Relaxed crystal structures

Y3MgN (Pm-3m), relaxed in PBE:
{"group": "Pm-3m", "cell": {"a": 4.88}, "sites": [["Y", "3c", 0, 0.5, 0.5], ["Mg", "1a", 0, 0, 0], ["N", "1b", 0.5, 0.5, 0.5]]}
